Relaxed structures from a DFT study of COOH adsorbed on Ru(0001) precovered with 11.8 O per nm²

They can include metastable forms and reference structures, such as a clean host or a free molecule. Learned potentials proposed many of the starting structures, and made any amorphous part.

A slab (CHO14Ru64), relaxed in rev-vdW-DF2 with the first 32 atoms held:
80
Lattice="10.8425 0 0 -5.4212 9.3898 0 0 0 22.5" pbc="T T F"
Ru 0 1.565 6
Ru 2.711 1.565 6
Ru 5.421 1.565 6
Ru 8.132 1.565 6
Ru -1.355 3.912 6
Ru 1.355 3.912 6
Ru 4.066 3.912 6
Ru 6.777 3.912 6
Ru -2.711 6.26 6
Ru 0 6.26 6
Ru 2.711 6.26 6
Ru 5.421 6.26 6
Ru -4.066 8.607 6
Ru -1.355 8.607 6
Ru 1.355 8.607 6
Ru 4.066 8.607 6
Ru 1.355 0.783 8.138
Ru 4.066 0.783 8.138
Ru 6.777 0.783 8.138
Ru 9.487 0.783 8.138
Ru 0 3.13 8.138
Ru 2.711 3.13 8.138
Ru 5.421 3.13 8.138
Ru 8.132 3.13 8.138
Ru -1.355 5.477 8.138
Ru 1.355 5.477 8.138
Ru 4.066 5.477 8.138
Ru 6.777 5.477 8.138
Ru -2.711 7.825 8.138
Ru 0 7.825 8.138
Ru 2.711 7.825 8.138
Ru 5.421 7.825 8.138
Ru 8.119 1.578 10.246
Ru 1.358 3.912 10.25
Ru -4.064 8.608 10.24
Ru -1.356 8.61 10.243
Ru -0.023 1.562 10.274
Ru 2.715 1.573 10.281
Ru 5.418 1.571 10.26
Ru -1.371 3.904 10.267
Ru 4.067 3.917 10.264
Ru 6.772 3.918 10.278
Ru 2.711 6.25 10.266
Ru -2.718 6.257 10.26
Ru -0.001 6.26 10.294
Ru 5.418 6.259 10.261
Ru 1.349 8.62 10.265
Ru 4.05 8.633 10.276
Ru 1.352 0.747 12.32
Ru 5.429 7.847 12.321
Ru 4.021 0.792 12.403
Ru 0.028 3.097 12.395
Ru 2.7 3.081 12.414
Ru 2.728 7.836 12.411
Ru -2.73 7.866 12.392
Ru 9.607 0.733 12.525
Ru 6.799 0.763 12.463
Ru 5.397 3.123 12.473
Ru 8.154 3.119 12.479
Ru -1.352 5.472 12.489
Ru 1.364 5.458 12.502
Ru 4.073 5.5 12.482
Ru 6.774 5.511 12.482
Ru -0.004 7.827 12.502
O 5.367 1.539 13.655
O 8.184 1.514 13.676
O -1.301 3.846 13.674
O 1.363 3.764 13.682
O 4.019 3.867 13.676
O 6.771 3.912 13.681
O -0.004 6.25 13.701
O -2.733 6.343 13.664
O 2.747 6.319 13.68
O 5.429 6.42 13.673
O 1.421 8.607 13.683
O -1.472 8.682 13.672
O 1.001 0.61 14.402
C -0.256 0.675 14.355
H 8.988 0.926 15.298
O 9.942 0.761 15.497

A slab (CHO14Ru64), relaxed in rev-vdW-DF2 with the first 32 atoms held:
80
Lattice="10.8425 0 0 -5.4212 9.3898 0 0 0 22.5" pbc="T T F"
Ru 0 1.565 6
Ru 2.711 1.565 6
Ru 5.421 1.565 6
Ru 8.132 1.565 6
Ru -1.355 3.912 6
Ru 1.355 3.912 6
Ru 4.066 3.912 6
Ru 6.777 3.912 6
Ru -2.711 6.26 6
Ru 0 6.26 6
Ru 2.711 6.26 6
Ru 5.421 6.26 6
Ru -4.066 8.607 6
Ru -1.355 8.607 6
Ru 1.355 8.607 6
Ru 4.066 8.607 6
Ru 1.355 0.783 8.138
Ru 4.066 0.783 8.138
Ru 6.777 0.783 8.138
Ru 9.487 0.783 8.138
Ru 0 3.13 8.138
Ru 2.711 3.13 8.138
Ru 5.421 3.13 8.138
Ru 8.132 3.13 8.138
Ru -1.355 5.477 8.138
Ru 1.355 5.477 8.138
Ru 4.066 5.477 8.138
Ru 6.777 5.477 8.138
Ru -2.711 7.825 8.138
Ru 0 7.825 8.138
Ru 2.711 7.825 8.138
Ru 5.421 7.825 8.138
Ru 2.713 1.556 10.237
Ru 5.413 1.558 10.249
Ru 6.78 3.915 10.241
Ru 5.43 6.264 10.231
Ru -0.009 1.568 10.27
Ru 8.131 1.568 10.291
Ru -1.363 3.913 10.265
Ru 1.343 3.919 10.272
Ru 4.061 3.917 10.321
Ru -2.718 6.254 10.272
Ru -0.004 6.266 10.256
Ru 2.701 6.268 10.271
Ru -4.076 8.617 10.273
Ru -1.357 8.618 10.274
Ru 1.345 8.613 10.267
Ru 4.059 8.619 10.265
Ru 1.377 0.744 12.418
Ru 4.053 0.767 12.408
Ru 2.732 3.148 12.421
Ru 5.395 3.152 12.4
Ru -1.39 5.519 12.42
Ru 4.08 5.453 12.429
Ru 6.779 5.502 12.383
Ru -2.719 7.819 12.38
Ru -0.056 7.845 12.425
Ru 5.464 7.829 12.399
Ru 6.75 0.777 12.48
Ru 9.516 0.769 12.478
Ru 0 3.136 12.511
Ru 8.125 3.164 12.478
Ru 1.379 5.469 12.479
Ru 2.712 7.827 12.497
O 2.723 1.535 13.641
O 0.056 1.504 13.683
O 5.354 1.597 13.655
O 8.134 1.571 13.668
O 1.418 3.905 13.692
O -1.393 4.003 13.692
O 6.725 3.98 13.652
O 2.76 6.217 13.684
O -0.077 6.301 13.655
O 5.495 6.285 13.675
O 1.279 8.596 13.685
O 4.152 8.588 13.672
C -2.598 7.911 14.505
H 6.626 6.928 14.879
O -1.621 8.514 14.905
O -3.47 7.376 15.351

A slab (CHO14Ru64), relaxed in rev-vdW-DF2 with the first 32 atoms held:
80
Lattice="10.8425 0 0 -5.4212 9.3898 0 0 0 22.5" pbc="T T F"
Ru 0 1.565 6
Ru 2.711 1.565 6
Ru 5.421 1.565 6
Ru 8.132 1.565 6
Ru -1.355 3.912 6
Ru 1.355 3.912 6
Ru 4.066 3.912 6
Ru 6.777 3.912 6
Ru -2.711 6.26 6
Ru 0 6.26 6
Ru 2.711 6.26 6
Ru 5.421 6.26 6
Ru -4.066 8.607 6
Ru -1.355 8.607 6
Ru 1.355 8.607 6
Ru 4.066 8.607 6
Ru 1.355 0.783 8.138
Ru 4.066 0.783 8.138
Ru 6.777 0.783 8.138
Ru 9.487 0.783 8.138
Ru 0 3.13 8.138
Ru 2.711 3.13 8.138
Ru 5.421 3.13 8.138
Ru 8.132 3.13 8.138
Ru -1.355 5.477 8.138
Ru 1.355 5.477 8.138
Ru 4.066 5.477 8.138
Ru 6.777 5.477 8.138
Ru -2.711 7.825 8.138
Ru 0 7.825 8.138
Ru 2.711 7.825 8.138
Ru 5.421 7.825 8.138
Ru 2.704 1.557 10.245
Ru 5.424 1.563 10.248
Ru -2.696 6.269 10.223
Ru -4.067 8.607 10.249
Ru 0.001 1.564 10.295
Ru 8.123 1.557 10.261
Ru -1.358 3.926 10.257
Ru 1.34 3.921 10.258
Ru 4.052 3.931 10.269
Ru 6.78 3.937 10.264
Ru -0.004 6.255 10.255
Ru 2.701 6.269 10.286
Ru 5.423 6.254 10.306
Ru -1.363 8.618 10.309
Ru 1.351 8.622 10.262
Ru 4.052 8.608 10.265
Ru 5.405 3.151 12.318
Ru 4.065 0.78 12.419
Ru 2.709 3.13 12.397
Ru 8.122 3.138 12.396
Ru -1.375 5.487 12.444
Ru -2.71 7.826 12.399
Ru -0.032 7.846 12.42
Ru 5.413 7.808 12.42
Ru 1.385 0.752 12.469
Ru 6.744 0.798 12.468
Ru 9.48 0.77 12.491
Ru -0.005 3.131 12.492
Ru 4.13 5.387 12.457
Ru 6.702 5.423 12.51
Ru 1.343 5.457 12.457
Ru 2.715 7.844 12.465
O 5.379 1.673 13.645
O 2.757 6.23 13.595
O 0.018 1.547 13.671
O 2.768 1.572 13.664
O 8.081 1.625 13.668
O -1.43 3.931 13.677
O 1.417 3.907 13.686
O -2.721 6.282 13.653
O -0.038 6.309 13.664
O -4.037 8.539 13.67
O 4.094 8.547 13.698
O 1.282 8.615 13.68
C 5.951 5.053 14.377
O 4.714 4.854 14.477
H 7.585 5.323 15.252
O 6.666 5.041 15.478

A slab (CHO14Ru64), relaxed in rev-vdW-DF2 with the first 32 atoms held:
80
Lattice="10.8425 0 0 -5.4212 9.3898 0 0 0 22.5" pbc="T T F"
Ru 0 1.565 6
Ru 2.711 1.565 6
Ru 5.421 1.565 6
Ru 8.132 1.565 6
Ru -1.355 3.912 6
Ru 1.355 3.912 6
Ru 4.066 3.912 6
Ru 6.777 3.912 6
Ru -2.711 6.26 6
Ru 0 6.26 6
Ru 2.711 6.26 6
Ru 5.421 6.26 6
Ru -4.066 8.607 6
Ru -1.355 8.607 6
Ru 1.355 8.607 6
Ru 4.066 8.607 6
Ru 1.355 0.783 8.138
Ru 4.066 0.783 8.138
Ru 6.777 0.783 8.138
Ru 9.487 0.783 8.138
Ru 0 3.13 8.138
Ru 2.711 3.13 8.138
Ru 5.421 3.13 8.138
Ru 8.132 3.13 8.138
Ru -1.355 5.477 8.138
Ru 1.355 5.477 8.138
Ru 4.066 5.477 8.138
Ru 6.777 5.477 8.138
Ru -2.711 7.825 8.138
Ru 0 7.825 8.138
Ru 2.711 7.825 8.138
Ru 5.421 7.825 8.138
Ru 5.409 1.553 10.248
Ru 5.413 6.269 10.242
Ru 4.058 8.611 10.247
Ru -0.003 1.568 10.293
Ru 2.721 1.562 10.268
Ru 8.123 1.562 10.264
Ru -1.349 3.921 10.265
Ru 1.351 3.922 10.252
Ru 4.078 3.898 10.274
Ru 6.759 3.895 10.275
Ru -2.716 6.268 10.255
Ru -0.006 6.268 10.264
Ru 2.695 6.269 10.282
Ru -4.062 8.611 10.262
Ru -1.364 8.609 10.28
Ru 1.347 8.608 10.263
Ru 4.084 5.492 12.319
Ru 6.76 5.483 12.316
Ru 8.118 3.141 12.408
Ru 2.728 3.178 12.396
Ru 1.401 5.498 12.414
Ru 2.72 7.786 12.405
Ru 5.393 7.788 12.393
Ru 1.357 0.79 12.489
Ru 4.062 0.814 12.477
Ru 6.773 0.823 12.467
Ru 9.486 0.778 12.503
Ru 0.013 3.144 12.506
Ru 5.42 3.264 12.52
Ru -1.383 5.475 12.484
Ru -2.741 7.807 12.484
Ru 0.011 7.815 12.471
O 0.01 1.566 13.705
O 5.419 1.647 13.664
O 8.1 1.624 13.68
O 2.741 1.654 13.673
O -1.421 3.916 13.68
O 1.48 3.997 13.683
O -2.848 6.19 13.683
O 0.061 6.246 13.673
O -4.129 8.546 13.667
O 4.058 8.469 13.675
O -1.356 8.608 13.682
O 1.399 8.577 13.655
C 5.2 4.253 14.313
O 4.415 5.24 14.413
O 5.804 3.793 15.396
H 5.533 4.34 16.169

A slab (CHO14Ru64), relaxed in rev-vdW-DF2 with the first 32 atoms held:
80
Lattice="10.8425 0 0 -5.4212 9.3898 0 0 0 22.5" pbc="T T F"
Ru 0 1.565 6
Ru 2.711 1.565 6
Ru 5.421 1.565 6
Ru 8.132 1.565 6
Ru -1.355 3.912 6
Ru 1.355 3.912 6
Ru 4.066 3.912 6
Ru 6.777 3.912 6
Ru -2.711 6.26 6
Ru 0 6.26 6
Ru 2.711 6.26 6
Ru 5.421 6.26 6
Ru -4.066 8.607 6
Ru -1.355 8.607 6
Ru 1.355 8.607 6
Ru 4.066 8.607 6
Ru 1.355 0.783 8.138
Ru 4.066 0.783 8.138
Ru 6.777 0.783 8.138
Ru 9.487 0.783 8.138
Ru 0 3.13 8.138
Ru 2.711 3.13 8.138
Ru 5.421 3.13 8.138
Ru 8.132 3.13 8.138
Ru -1.355 5.477 8.138
Ru 1.355 5.477 8.138
Ru 4.066 5.477 8.138
Ru 6.777 5.477 8.138
Ru -2.711 7.825 8.138
Ru 0 7.825 8.138
Ru 2.711 7.825 8.138
Ru 5.421 7.825 8.138
Ru 5.411 1.577 10.239
Ru 5.432 6.25 10.243
Ru -1.366 8.612 10.246
Ru -0.022 1.579 10.262
Ru 2.719 1.576 10.263
Ru 8.131 1.572 10.264
Ru -1.365 3.915 10.258
Ru 1.357 3.921 10.264
Ru 4.04 3.909 10.323
Ru 6.77 3.926 10.268
Ru -2.726 6.262 10.264
Ru 0.002 6.265 10.286
Ru 2.703 6.269 10.274
Ru -4.069 8.584 10.258
Ru 1.361 8.614 10.287
Ru 4.068 8.614 10.253
Ru 1.359 0.778 12.331
Ru 4.038 0.799 12.363
Ru 9.555 0.789 12.408
Ru -0.035 3.096 12.389
Ru 5.365 3.13 12.41
Ru 4.065 5.457 12.426
Ru -2.74 7.869 12.403
Ru 5.449 7.869 12.405
Ru 6.782 0.784 12.492
Ru 2.744 3.029 12.491
Ru 8.144 3.127 12.471
Ru -1.356 5.481 12.498
Ru 1.376 5.508 12.454
Ru 6.752 5.493 12.462
Ru -0.004 7.841 12.496
Ru 2.736 7.842 12.528
O 1.353 3.876 13.569
O 5.404 6.297 13.649
O 5.32 1.609 13.655
O 8.216 1.555 13.66
O -1.326 3.866 13.697
O 6.703 3.906 13.656
O 2.761 6.198 13.695
O -2.758 6.336 13.667
O 0.007 6.259 13.69
O 1.35 8.625 13.719
O -1.46 8.682 13.661
O 4.218 8.692 13.716
C 1.724 1.155 14.324
O 2.615 2.006 14.55
H -4.986 9.36 15.059
O 1.143 0.579 15.366
